Relaxed point defects in RhAl3S6 (R3)

Each is one defect in a periodic cell, named by the atoms that it adds and removes. Nearby atoms may have rearranged, and its site needn't be the most stable one. Unless it was free, the lattice is the bulk crystal's, which may come from another functional.

S in place of one Rh atom (Al18Rh5S37, charge -1), loosely relaxed in r2SCAN:
60
Lattice="-3.0147 8.7027 -5.4153 -6.0294 6.9622 5.4153 6.0294 6.9622 5.4153" pbc="T T T"
S -1.86 10.466 -4.041
Al -3.013 8.706 -2.761
S -0.914 5.099 -1.352
S -1.105 8.774 -1.361
S -0.943 12.348 -1.39
S -4.201 13.883 -1.356
S -4.015 10.307 -1.34
Al -0.005 7.054 -0.314
Al -3.072 12.128 -0.308
Rh -0.001 3.498 0.195
Rh -6.026 13.92 0.197
Rh -0.017 13.918 0.169
S -2.092 3.367 1.315
S 0.91 5.364 1.313
S 1.153 12.177 1.286
S -2.084 13.775 1.308
S -5.081 15.801 1.284
S -1.757 6.85 1.374
S -5.296 8.54 1.403
S 0.954 8.53 1.357
S -3.01 8.7 1.398
S -2.014 10.745 1.369
S -4.857 12.213 1.378
S -8.101 13.793 1.37
S 0.912 15.776 1.38
Al 2.999 5.202 2.39
Al -2.985 15.672 2.385
Al -3.051 5.171 2.467
Al 0.073 10.442 2.45
Al -6.09 10.505 2.473
Al -6 17.348 2.948
Al 0.027 6.928 2.994
Al -2.982 12.216 2.988
Al 2.944 12.214 2.951
Al 0.052 17.432 2.966
S -0.93 8.869 4.04
S -3.93 14.101 4.028
S -1.167 15.634 4.043
S -3.874 17.265 4.028
S -3.932 6.815 4.06
S 2.126 6.82 4.055
S 5.059 8.872 4.094
S -4.188 10.428 4.055
S 1.847 10.41 4.062
S -0.87 12.047 4.065
S 2.124 13.993 4.068
S -0.949 19.298 4.079
S -4.207 20.855 4.055
Al 0.078 13.907 5.123
Al -3.034 8.704 5.208
Al 3.021 8.685 5.244
Al -3.015 19.154 5.222
Rh 0.008 10.447 5.604
Rh -3.005 15.654 5.583
S -1.858 13.919 6.739
S 1.186 8.747 6.768
S -2.061 10.279 6.754
S 0.885 12.316 6.793
S -2.139 17.533 6.773
Al -0.07 13.925 8.425

S in place of one Rh atom (Al18Rh5S37, charge -3), loosely relaxed in r2SCAN:
60
Lattice="-3.0147 8.7027 -5.4153 -6.0294 6.9622 5.4153 6.0294 6.9622 5.4153" pbc="T T T"
Al -3.026 8.704 -2.769
S -0.893 5.048 -1.434
S -1.098 8.747 -1.434
S -0.967 12.344 -1.385
S -4.22 13.872 -1.368
S -4.012 10.303 -1.338
Al -0.026 6.999 -0.365
Al -3.091 12.133 -0.26
Rh 0.003 3.485 0.161
Rh -6.045 13.94 0.179
Rh -0.036 13.937 0.155
S -1.774 6.513 1.224
S -5.077 15.822 1.247
S -2.11 3.312 1.309
S 0.984 5.33 1.283
S 0.847 8.536 1.288
S 1.126 12.196 1.28
S -8.126 13.796 1.347
S -2.11 13.869 1.301
S 1.146 1.754 1.351
S -5.231 8.582 1.391
S -2.094 10.864 1.444
S -4.887 12.245 1.36
S 0.905 15.772 1.359
S -2.217 8.524 1.535
Al 3.011 5.195 2.402
Al -6.089 10.439 2.362
Al -0.033 10.473 2.422
Al -2.992 15.711 2.385
Al -3.102 5.117 2.471
Al -0.053 6.903 2.853
Al 2.924 12.206 2.949
Al -6.016 17.356 2.909
Al -2.965 12.274 2.998
Al 0.056 17.407 2.957
S -3.925 6.842 4.029
S 2.068 6.833 4.029
S -0.926 8.928 4.019
S -4.196 10.432 4.036
S 1.815 10.407 4.041
S -3.944 14.118 4.018
S -1.17 15.662 4.043
S -3.911 17.273 4.025
S 5.031 8.869 4.081
S -0.868 12.101 4.111
S 2.127 13.999 4.064
S -0.969 19.287 4.088
Al -3.023 8.725 5.16
Al 2.991 8.675 5.218
Al 0.091 13.989 5.2
Al -3.056 19.17 5.213
Rh 0.005 10.446 5.624
Rh -3.056 15.658 5.599
S 1.176 8.756 6.771
S -2.065 10.272 6.757
S 0.872 12.346 6.821
S -1.906 13.925 6.76
S -2.191 17.54 6.758
Al -0.055 14.009 8.328
S -1.196 12.182 9.455

S in place of one Rh atom (Al18Rh5S37, charge -2, atomic moments summing to 0.7 μB), relaxed in r2SCAN:
60
Lattice="-3.0147 8.7027 -5.4153 -6.0294 6.9622 5.4153 6.0294 6.9622 5.4153" pbc="T T T"
Al -3.009 8.742 -2.794
S -0.857 5.041 -1.489
S -1.131 8.775 -1.358
S -4.016 10.313 -1.357
S -0.976 12.374 -1.4
Al -0.002 7.01 -0.369
Al -3.071 12.124 -0.262
Rh -0.013 3.508 0.153
Rh -6.049 13.939 0.177
Rh -0.028 13.941 0.152
S -2.191 6.52 0.715
S -2.103 3.339 1.301
S 0.822 5.421 1.302
S 0.919 8.553 1.307
S -4.859 12.234 1.331
S 1.137 12.194 1.253
S -8.114 13.804 1.348
S -2.102 13.844 1.293
S -5.104 15.813 1.296
S 1.138 1.783 1.368
S -5.103 8.53 1.406
S -2.103 10.716 1.4
S 0.91 15.784 1.354
S -1.912 7.951 2.04
Al -6.027 10.406 2.331
Al 2.958 5.239 2.377
Al -0.029 10.502 2.4
Al -2.997 15.698 2.387
Al -3.106 5.152 2.451
Al -2.955 12.216 2.936
Al 2.966 12.175 2.89
Al 0.027 7.024 3.028
Al -6.03 17.367 2.952
Al 0.048 17.417 2.957
S 2.043 13.986 3.935
S -1.215 5.227 3.996
S -4.185 10.43 4.047
S 1.816 10.442 4.048
S -3.932 14.099 4.009
S -1.162 15.666 4.04
S -3.907 17.284 4.012
S -3.969 6.813 4.081
S 2.113 6.851 4.051
S 5.042 8.886 4.068
S -0.874 12.115 4.091
S -0.955 19.3 4.071
S -0.883 8.952 4.187
Al -3.05 8.715 5.214
Al 2.999 8.721 5.225
Al 0.057 14.005 5.229
Al -3.041 19.185 5.182
Rh -0.01 10.515 5.642
Rh -3.044 15.68 5.574
S -2.154 17.537 6.728
S 1.173 8.777 6.779
S -2.094 10.312 6.766
S 0.829 12.35 6.826
S -1.91 13.958 6.756
Al -0.069 14.005 8.357
S -1.208 12.189 9.446

Al in place of one S atom (Al19Rh6S35, charge +1), loosely relaxed in r2SCAN:
60
Lattice="-3.0147 8.7027 -5.4153 -6.0294 6.9622 5.4153 6.0294 6.9622 5.4153" pbc="T T T"
Al -3.008 8.702 -3.007
S -1.159 8.694 -1.35
S -3.882 10.285 -1.352
S -0.94 12.365 -1.356
S -4.213 13.893 -1.366
S -0.888 5.086 -1.344
Al -0.028 6.977 -0.171
Al -3.026 12.191 -0.22
Rh 0.001 3.485 0.195
Rh -3.014 8.704 0.182
Rh -6.051 13.946 0.195
Rh 0.001 13.944 0.191
S 1.175 1.758 1.342
S -5.084 8.546 1.327
S -2.118 10.564 1.349
S -4.861 12.233 1.341
S -2.082 13.782 1.285
S 0.85 15.829 1.308
S -2.113 3.273 1.376
S 0.879 5.365 1.38
S -1.846 7.014 1.367
S 0.956 8.573 1.375
S 1.156 12.223 1.402
S -8.08 13.776 1.393
S -5.088 15.815 1.393
Al -2.375 18.135 2.253
Al -2.978 5.246 2.416
Al 2.99 5.243 2.432
Al -5.995 10.463 2.385
Al -0.025 10.449 2.475
Al -3.072 15.416 2.508
Al -0.015 6.972 3.016
Al -3.006 12.163 2.959
Al 0.091 17.286 3.032
Al -6.066 17.431 2.954
Al 3.005 12.172 3.054
S 5.176 8.885 4.023
S -0.944 12.103 3.959
S -0.982 19.196 3.977
S -3.898 6.82 4.056
S 2.099 6.877 4.134
S -0.899 8.864 4.131
S -4.192 10.432 4.064
S -3.957 14.04 4.125
S 2.068 14.099 4.052
S -1.185 15.588 4.053
S -3.906 17.364 4.06
S -4.172 20.883 4.077
S 1.834 10.415 4.15
Al 3.168 8.763 5.07
Al -3.002 8.706 5.181
Al -0.024 13.873 5.194
Al -3.037 19.207 5.354
Rh -2.992 15.684 5.606
Rh -0.011 10.451 5.709
S -2.095 10.32 6.768
S 0.904 12.325 6.781
S -1.861 13.971 6.792
S -2.114 17.542 6.789
Al 0.037 13.926 8.392

Al in place of one S atom (Al19Rh6S35, charge +3), loosely relaxed in r2SCAN:
60
Lattice="-3.0147 8.7027 -5.4153 -6.0294 6.9622 5.4153 6.0294 6.9622 5.4153" pbc="T T T"
Al -3.011 8.694 -3.013
S -0.932 12.357 -1.383
S -4.209 13.875 -1.367
S -0.878 5.055 -1.336
S -1.162 8.668 -1.344
S -3.823 10.292 -1.343
Al -0.02 6.958 -0.179
Al -2.99 12.192 -0.202
Rh 0.005 3.45 0.198
Rh -3.006 8.697 0.184
Rh -6.027 13.931 0.179
Rh 0.011 13.899 0.17
S 1.183 1.729 1.318
S -5.092 8.556 1.283
S -4.836 12.231 1.343
S -2.048 13.794 1.283
S -5.126 15.773 1.338
S 0.826 15.821 1.302
S -2.131 3.253 1.383
S 0.849 5.338 1.37
S -1.828 7.022 1.358
S 0.983 8.539 1.365
S -2.106 10.555 1.361
S 1.157 12.202 1.415
S -8.04 13.77 1.434
Al -2.927 5.259 2.378
Al 2.927 5.265 2.391
Al -5.979 10.459 2.398
Al -0.005 10.405 2.453
Al -3.15 15.41 2.512
Al -2.982 19.008 2.638
Al -0.008 6.961 3.013
Al -2.978 12.137 2.984
Al -6.135 17.39 2.97
Al 3.01 12.154 3.122
Al 0.194 17.344 3.072
S -1.228 15.687 3.941
S -3.878 6.792 4.019
S -0.902 12.077 3.993
S -3.944 17.303 4.003
S -1.015 19.179 3.996
S -4.059 20.802 4.014
S 2.13 6.832 4.103
S -0.881 8.845 4.132
S -4.183 10.411 4.078
S -3.94 14.011 4.127
S 2.07 14.105 4.052
S 1.84 10.371 4.155
Al 3.192 8.723 5.048
Al -3 8.662 5.136
Al -0.043 13.931 5.121
Al -2.993 19.156 5.522
Rh -2.981 15.673 5.595
Rh 0.019 10.438 5.683
S 0.96 12.322 6.738
S -2.096 10.328 6.756
S -1.838 13.957 6.758
S -2.114 17.488 6.841
Al 0.078 13.947 8.336
S -0.831 15.809 9.437

Al in place of one S atom (Al19Rh6S35, charge +5), loosely relaxed in r2SCAN:
60
Lattice="-3.0147 8.7027 -5.4153 -6.0294 6.9622 5.4153 6.0294 6.9622 5.4153" pbc="T T T"
S -1.882 10.344 -4.106
Al -3.256 8.642 -3.188
S -3.892 10.138 -1.354
S -4.273 13.754 -1.357
S -0.839 5.037 -1.33
S -0.994 12.097 -1.33
Al -3.127 12.06 -0.198
Al 0.147 6.668 -0.014
Al 0.117 10.644 0.09
Rh -0.076 13.888 0.103
Rh 0.005 3.403 0.182
Rh -3.056 8.58 0.215
Rh -6.051 13.888 0.177
S -5.087 8.517 1.242
S 0.89 8.703 1.154
S -2.06 3.223 1.337
S -1.799 6.928 1.328
S -2.009 10.393 1.275
S -2.112 13.649 1.284
S 0.744 15.729 1.259
S -4.873 12.174 1.369
S 1.062 12.254 1.382
S -5.142 15.756 1.355
S 0.922 5.199 1.528
S -8.062 13.787 1.471
Al -3.045 5.127 2.336
Al -2.976 15.563 2.254
Al -6.031 10.415 2.367
Al -5.939 17.571 2.526
Al -0.056 10.368 2.781
Al -3.093 12.249 3.049
Al -0.052 17.383 3.003
Al -0.118 6.782 3.121
Al 3.116 12.131 3.072
S -3.895 6.75 4.006
S 2.08 6.814 3.972
S 5.108 8.86 4.011
S -4.197 10.376 3.993
S 2.097 14.05 4.006
S -1.236 15.611 3.969
S -0.928 8.74 4.128
S 1.859 10.416 4.082
S -0.972 12.047 4.068
S -4.031 14.132 4.068
S -4.053 17.383 4.081
S -0.959 19.296 4.052
Al -3.07 8.639 5.06
Al -0.011 13.917 5.14
Al 2.985 8.68 5.178
Al -2.977 19.242 5.245
Rh -3.031 15.736 5.519
Rh -0.013 10.443 5.609
S -2.11 10.435 6.604
S 0.857 12.307 6.73
S -1.823 14.082 6.705
S -2.143 17.573 6.738
S 1.118 8.742 6.788
Al -2.899 12.346 7.738
Al 0.024 13.898 8.421
S -1.207 12.17 9.465

Al in place of one S atom (Al19Rh6S35, charge -1), loosely relaxed in r2SCAN:
60
Lattice="-3.0147 8.7027 -5.4153 -6.0294 6.9622 5.4153 6.0294 6.9622 5.4153" pbc="T T T"
S -1.871 10.524 -3.937
S -1.931 7.054 -3.781
Al -3.206 8.855 -2.923
Al -0.64 8.243 -2.141
S -0.938 5.015 -1.396
S -3.976 10.366 -1.339
S -0.96 12.438 -1.321
Al 0.064 6.857 -0.177
Al -3.043 12.182 -0.178
Rh -2.908 8.677 -0.075
Rh -6.004 13.914 0.135
Rh -0.014 3.44 0.219
Rh 0.004 13.947 0.195
S -2.045 10.514 1.234
S -1.832 6.996 1.26
S 0.962 8.528 1.347
S 1.225 12.234 1.309
S -5.086 15.677 1.346
S -2.112 3.328 1.354
S 0.898 5.316 1.381
S -5.115 8.521 1.438
S -4.851 12.177 1.372
S -2.046 13.738 1.358
S 0.837 15.826 1.365
S -1.882 17.403 1.358
Al -3.007 5.262 2.348
Al 3.004 5.258 2.418
Al -6.06 10.393 2.444
Al 0.017 10.445 2.362
Al -2.98 15.594 2.447
Al -0.024 6.967 2.945
Al -2.966 12.084 2.957
Al 3.012 12.216 2.985
Al -0.057 17.443 2.986
Al -6.053 17.66 2.99
S -1.182 5.178 4.013
S 1.818 10.417 4.04
S -0.86 12.023 4.037
S 2.036 14.071 4.012
S -3.965 17.181 4.04
S -1.004 19.314 4.047
S -3.906 6.818 4.065
S 2.1 6.839 4.058
S -0.963 8.847 4.054
S 5.059 8.842 4.112
S -4.19 10.374 4.075
S -3.841 13.975 4.084
S -1.164 15.646 4.087
S -4.155 20.866 4.107
Al -3.064 18.999 5.096
Al -3.049 8.682 5.239
Al 2.98 8.724 5.209
Al 0.04 13.944 5.256
Rh 0.005 10.43 5.583
Rh -2.981 15.635 5.631
S -2.073 10.311 6.755
S 0.893 12.302 6.767
S -1.846 13.924 6.796
S -2.137 17.581 6.788
Al -0.017 13.96 8.402

Al in place of one S atom (Al19Rh6S35, charge +2, atomic moments summing to 0.8 μB), loosely relaxed in r2SCAN:
60
Lattice="-3.0147 8.7027 -5.4153 -6.0294 6.9622 5.4153 6.0294 6.9622 5.4153" pbc="T T T"
Al -3.002 8.696 -3.007
S -0.931 12.371 -1.36
S -4.218 13.88 -1.356
S -0.878 5.07 -1.339
S -1.159 8.676 -1.341
S -3.834 10.291 -1.337
Al -0.018 6.959 -0.172
Al -3.01 12.199 -0.204
Rh 0.012 3.47 0.198
Rh -3.004 8.696 0.19
Rh -6.03 13.948 0.22
Rh 0.01 13.944 0.192
S 1.183 1.748 1.338
S -5.088 8.552 1.304
S -2.049 13.758 1.312
S 0.829 15.851 1.308
S -2.115 3.277 1.372
S 0.889 5.351 1.378
S -1.836 7.006 1.366
S 0.977 8.549 1.369
S -2.108 10.559 1.357
S -4.847 12.228 1.352
S 1.147 12.235 1.426
S -8.063 13.773 1.411
S -5.091 15.836 1.405
Al -2.975 5.251 2.408
Al 2.995 5.264 2.432
Al -0.008 10.424 2.435
Al -5.993 10.465 2.384
Al -2.718 18.359 2.408
Al -3.118 15.379 2.48
Al -0.011 6.945 3.013
Al -3.001 12.13 2.983
Al -6.109 17.412 2.976
Al 3.02 12.183 3.07
Al 0.184 17.333 3.06
S -1.068 19.147 3.872
S -3.898 6.798 4.049
S -0.911 12.075 4.003
S -1.223 15.666 3.964
S 2.107 6.866 4.124
S -0.898 8.853 4.107
S -4.181 10.409 4.082
S 1.85 10.396 4.117
S -3.944 14.026 4.126
S 2.069 14.113 4.051
S -3.971 17.367 4.126
S -4.15 20.882 4.071
Al 3.185 8.755 5.047
Al -2.996 8.675 5.17
Al -0.023 13.913 5.171
Al -3.048 19.218 5.414
Rh 0.015 10.435 5.641
Rh -2.987 15.693 5.59
S 0.921 12.326 6.74
S -2.064 10.326 6.776
S -1.844 13.979 6.765
S -2.113 17.54 6.792
Al 0.053 13.928 8.374
S -0.838 15.84 9.431

Al in place of one S atom (Al19Rh6S35, charge +4, atomic moments summing to 0.7 μB), loosely relaxed in r2SCAN:
60
Lattice="-3.0147 8.7027 -5.4153 -6.0294 6.9622 5.4153 6.0294 6.9622 5.4153" pbc="T T T"
S -1.881 10.338 -4.106
Al -3.248 8.641 -3.148
S -3.879 10.161 -1.386
S -4.266 13.763 -1.358
S -0.84 5.031 -1.337
S -0.991 12.119 -1.337
Al -3.123 12.058 -0.207
Al 0.116 6.681 -0.019
Rh -2.957 8.583 0.144
Al 0.076 10.611 0.088
Rh -0.072 13.889 0.103
Rh -0.001 3.405 0.189
Rh -6.051 13.884 0.177
S 0.896 8.688 1.17
S -2.074 3.242 1.337
S -1.786 6.925 1.325
S -5.075 8.51 1.313
S -1.985 10.4 1.264
S -2.114 13.655 1.286
S 0.749 15.732 1.271
S -5.142 15.75 1.346
S -4.871 12.154 1.366
S 1.07 12.242 1.357
S 0.923 5.204 1.516
S -8.059 13.788 1.461
Al -3.045 5.15 2.34
Al -2.981 15.563 2.273
Al -6.037 10.372 2.356
Al -5.953 17.548 2.536
Al -0.062 10.388 2.775
Al -3.087 12.237 3.042
Al -0.031 17.385 3.012
Al -0.116 6.79 3.099
Al 3.111 12.14 3.062
S -3.908 6.748 4.012
S 2.071 6.816 3.979
S 5.07 8.865 4.036
S -4.201 10.379 4.004
S 2.108 14.04 3.99
S -1.228 15.616 3.981
S -0.929 8.747 4.122
S 1.854 10.419 4.082
S -0.962 12.064 4.075
S -4.036 14.123 4.062
S -4.059 17.367 4.081
S -0.965 19.296 4.052
Al -3.071 8.639 5.062
Al 2.977 8.679 5.191
Al 0.024 13.952 5.177
Al -2.987 19.242 5.244
Rh -3.037 15.723 5.52
Rh -0.014 10.445 5.61
S -2.107 10.414 6.616
S 0.86 12.308 6.731
S -1.85 14.053 6.706
S -2.152 17.567 6.739
S 1.114 8.741 6.797
Al -2.91 12.326 7.743
Al 0.005 13.951 8.381
S -1.203 12.183 9.459

Al in place of one S atom (Al19Rh6S35, charge +6, atomic moments summing to 0.8 μB), loosely relaxed in r2SCAN:
60
Lattice="-3.0147 8.7027 -5.4153 -6.0294 6.9622 5.4153 6.0294 6.9622 5.4153" pbc="T T T"
S -1.876 10.343 -4.107
Al -3.257 8.642 -3.196
S -4.269 13.742 -1.358
S -0.847 5.038 -1.325
S -3.89 10.136 -1.345
S -0.992 12.093 -1.327
Al -3.118 12.057 -0.194
Al 0.13 6.665 0
Al 0.122 10.64 0.088
Rh -0.072 13.887 0.096
Rh 0.015 3.404 0.181
Rh -3.06 8.574 0.219
Rh -6.043 13.889 0.186
S -5.08 8.509 1.249
S 0.89 8.702 1.154
S -2.05 3.223 1.336
S -1.801 6.932 1.342
S -2.004 10.374 1.276
S -2.104 13.643 1.288
S 0.741 15.726 1.258
S -4.886 12.177 1.369
S 1.068 12.258 1.377
S -5.125 15.719 1.383
S 0.92 5.185 1.535
S -8.064 13.79 1.469
Al -2.941 15.573 2.234
Al -3.029 5.127 2.329
Al -6.047 10.416 2.367
Al -5.931 17.577 2.519
Al -0.055 10.352 2.779
Al -0.041 17.392 2.996
Al -0.115 6.778 3.136
Al 3.111 12.129 3.071
Al -3.087 12.263 3.057
S -3.895 6.749 4.006
S 2.079 6.816 3.97
S 5.105 8.864 4.015
S -4.2 10.393 3.977
S 2.093 14.044 4.02
S -1.238 15.623 3.96
S 1.858 10.415 4.078
S -0.962 12.051 4.052
S -4.046 14.118 4.086
S -4.054 17.388 4.066
S -0.964 19.303 4.071
S -0.938 8.726 4.162
Al -3.098 8.655 5.04
Al -0.027 13.927 5.131
Al 2.985 8.68 5.175
Al -2.993 19.245 5.248
Rh -3.038 15.739 5.498
Rh -0.014 10.459 5.598
S -2.115 10.441 6.587
S 0.865 12.292 6.743
S -1.823 14.096 6.698
S -2.148 17.564 6.733
S 1.126 8.761 6.785
Al -2.9 12.354 7.731
Al 0.018 13.903 8.434
S -1.213 12.17 9.455

Rh in place of one S atom (Al18Rh7S35, charge +1), relaxed in r2SCAN:
60
Lattice="-3.0147 8.7027 -5.4153 -6.0294 6.9622 5.4153 6.0294 6.9622 5.4153" pbc="T T T"
S -1.743 7.103 -3.53
Al -3.165 8.844 -2.94
Rh -0.874 8.434 -1.808
S -0.902 5.019 -1.309
S -3.939 10.319 -1.325
S -0.933 12.372 -1.343
S -4.235 13.884 -1.345
Al -3.022 12.182 -0.192
Al 0.006 6.817 -0.127
Rh -2.951 8.619 0.062
Rh -0.016 3.457 0.21
Rh 0.016 13.93 0.189
Rh -6.046 13.953 0.253
S -1.857 6.968 1.333
S 0.908 8.564 1.292
S -2.072 10.524 1.276
S 1.256 12.26 1.312
S 1.145 1.78 1.381
S -2.1 3.32 1.365
S 0.889 5.306 1.416
S -5.062 8.541 1.366
S -4.849 12.215 1.387
S -2.048 13.738 1.353
S -5.111 15.772 1.383
S 0.851 15.809 1.355
Al -3.038 5.229 2.411
Al 3.013 5.27 2.435
Al -6.019 10.419 2.405
Al 0.01 10.474 2.368
Al -2.975 15.613 2.411
Al -6.024 17.6 2.846
Al -0.041 6.955 2.995
Al -2.993 12.141 2.983
Al 3.015 12.195 3.04
Al -0.04 17.427 3.009
S 1.817 10.409 4.038
S -0.877 12.04 4.031
S 2.041 14.071 4.037
S -3.981 17.175 4.02
S -3.923 6.816 4.093
S 2.099 6.832 4.06
S -0.953 8.861 4.054
S 5.074 8.869 4.069
S -4.203 10.406 4.07
S -3.93 14.053 4.091
S -1.186 15.645 4.076
S -0.979 19.33 4.12
S -4.142 20.879 4.125
Al -3.09 18.98 5.05
Al -3.032 8.699 5.182
Al 2.988 8.715 5.214
Al 0.008 13.933 5.234
Rh -0.001 10.446 5.582
Rh -3.033 15.668 5.609
S -2.068 10.353 6.729
S 1.145 8.734 6.783
S 0.88 12.307 6.777
S -1.852 13.971 6.787
S -2.125 17.607 6.777
Al 0.006 13.955 8.407

Rh in place of one S atom (Al18Rh7S35, charge +3), loosely relaxed in r2SCAN:
60
Lattice="-3.0147 8.7027 -5.4153 -6.0294 6.9622 5.4153 6.0294 6.9622 5.4153" pbc="T T T"
S -1.843 10.468 -4.023
S -1.896 6.994 -3.738
Al -3.218 8.776 -3.08
S -0.934 5.074 -1.393
S -0.93 12.334 -1.367
S -4.236 13.879 -1.369
S -3.88 10.262 -1.34
Al -3.009 12.192 -0.231
Al -0.055 7.016 0.102
Rh -6.052 13.955 0.143
Rh 0.012 3.514 0.194
Rh -3.081 8.701 0.25
Rh 0 13.916 0.164
S -2.068 3.324 1.342
S -5.107 8.558 1.296
S -2.115 10.546 1.331
S -4.878 12.202 1.321
S 1.203 12.245 1.319
S -2.05 13.744 1.32
S 0.807 15.802 1.317
S 0.865 5.349 1.41
S -1.912 7.039 1.425
S 0.949 8.592 1.407
S -5.163 15.634 1.585
Al -3.046 5.198 2.38
Al 3.011 5.288 2.418
Al -6.062 10.435 2.385
Al 0.006 10.485 2.417
Al -2.913 15.627 2.423
Al -5.934 17.614 2.808
Al -2.972 12.154 2.938
Al 2.935 12.191 2.99
Al -0.031 17.433 2.986
Al -0.03 6.965 3.098
Rh -6.065 14.056 3.146
S -4.233 10.468 4.014
S -0.887 12.048 4.032
S -3.887 14.038 4.041
S -3.978 17.21 4.018
S 2.117 6.822 4.059
S -3.917 6.857 4.061
S -0.976 8.849 4.139
S 5.106 8.889 4.051
S 1.816 10.436 4.063
S 2.089 14.134 4.052
S -1.186 15.666 4.076
S -0.98 19.333 4.059
S -4.151 20.868 4.107
Al -3.124 8.788 5.102
Al -3.077 19.016 5.086
Al 2.993 8.735 5.189
Al -0.01 13.923 5.178
Rh -0.011 10.466 5.595
Rh -3.048 15.687 5.608
S -2.089 10.371 6.676
S -2.153 17.569 6.748
S 1.148 8.751 6.771
S 0.88 12.337 6.757
S -1.836 14 6.769
Al 0.004 13.913 8.427

Rh in place of one S atom (Al18Rh7S35, charge +5), loosely relaxed in r2SCAN:
60
Lattice="-3.0147 8.7027 -5.4153 -6.0294 6.9622 5.4153 6.0294 6.9622 5.4153" pbc="T T T"
Al -2.997 8.688 -3.023
Al -0.138 10.382 -2.407
S -1.178 8.613 -1.355
S -0.916 12.358 -1.39
S -0.872 5.034 -1.341
S -3.787 10.272 -1.338
S -4.17 13.879 -1.329
Al -0.029 6.919 -0.181
Al -2.957 12.178 -0.194
Rh 0.025 3.448 0.211
Rh -2.993 8.673 0.189
Rh -6.023 13.907 0.179
Rh 0.02 13.89 0.168
S 1.23 1.744 1.309
S 0.973 8.517 1.321
S -5.073 8.556 1.269
S -4.821 12.214 1.348
S -5.138 15.754 1.306
S 0.856 15.813 1.302
S -2.108 3.238 1.372
S 0.875 5.336 1.383
S -1.848 6.972 1.366
S -2.109 10.54 1.352
S 1.172 12.202 1.354
S -1.997 13.733 1.36
S -8.047 13.763 1.418
Al 0.015 10.384 2.312
Al -2.894 5.18 2.43
Al 2.938 5.368 2.428
Al -5.987 10.472 2.385
Al -3.189 15.354 2.501
Al -0.02 6.96 2.983
Al -3.019 12.083 3
Rh -3.1 19.25 3.026
Al 3.02 12.161 3.112
Al 0.255 17.329 3.071
S -1.25 15.742 3.902
S -3.965 17.222 3.905
S -3.926 6.723 3.99
S -0.85 12.087 3.977
S -0.91 19.174 4.027
S 2.072 6.867 4.148
S -0.963 8.889 4.057
S 1.817 10.366 4.058
S -3.943 13.983 4.133
S 2.047 14.058 4.114
S -4.141 10.394 4.154
Al 3.21 8.722 5.018
Al -3.047 8.539 5.067
Al -0.11 14.077 5.06
Rh -0.067 10.543 5.463
Al -2.936 19.122 5.539
Rh -2.997 15.704 5.555
S -1.842 14.021 6.713
S -2.116 17.468 6.837
S -1.889 10.452 6.94
S 0.888 12.105 6.931
Al 0.058 14.038 8.287
S -1.175 12.32 9.425
S -0.816 15.849 9.436

Rh in place of one S atom (Al18Rh7S35, charge -1), loosely relaxed in r2SCAN:
60
Lattice="-3.0147 8.7027 -5.4153 -6.0294 6.9622 5.4153 6.0294 6.9622 5.4153" pbc="T T T"
Al -3.085 8.795 -2.966
Rh -0.821 8.387 -2.175
Al 0.007 10.566 -2.176
S -0.901 5.144 -1.37
S -4.179 13.879 -1.374
S -3.906 10.312 -1.347
S -0.966 12.433 -1.315
Al -0.091 7.109 -0.212
Al -3.032 12.16 -0.176
Rh -2.875 8.633 0.026
Rh -0.017 3.506 0.183
Rh -6.021 13.891 0.163
Rh -0.005 13.948 0.206
S -2.089 3.34 1.349
S 0.902 5.384 1.338
S -2.061 10.521 1.29
S 1.175 12.216 1.347
S 1.128 1.841 1.418
S -1.845 6.999 1.362
S -5.073 8.533 1.402
S 0.954 8.573 1.378
S -4.85 12.182 1.371
S -8.104 13.806 1.369
S -2.072 13.754 1.371
S -5.223 15.651 1.444
S 0.875 15.817 1.366
S -1.874 17.402 1.366
Al -3.019 5.229 2.406
Al 2.998 5.233 2.391
Al -6.028 10.411 2.433
Al -0.007 10.463 2.417
Al -3.032 15.619 2.456
Al -0.004 6.961 2.972
Al -3.005 12.149 2.996
Al 3.021 12.205 2.986
Al -0.005 17.404 2.996
S 2.087 14.074 4.029
S -0.948 19.291 4.033
S -3.916 6.814 4.082
S 2.115 6.838 4.067
S -0.972 8.833 4.107
S 5.068 8.882 4.085
S -4.186 10.406 4.088
S 1.816 10.427 4.071
S -0.896 12.03 4.076
S -3.924 14.08 4.09
S -1.16 15.634 4.084
S -3.852 17.284 4.09
S -4.195 20.88 4.077
Al 2.988 8.723 5.219
Al 0.048 13.939 5.242
Al -2.991 19.16 5.226
Al -3.064 8.674 5.309
Rh -0.015 10.426 5.626
Rh -2.997 15.667 5.626
S -2.07 10.243 6.831
S 0.886 12.305 6.786
S -1.846 13.942 6.782
S -2.114 17.543 6.794
Al -0.013 13.962 8.403
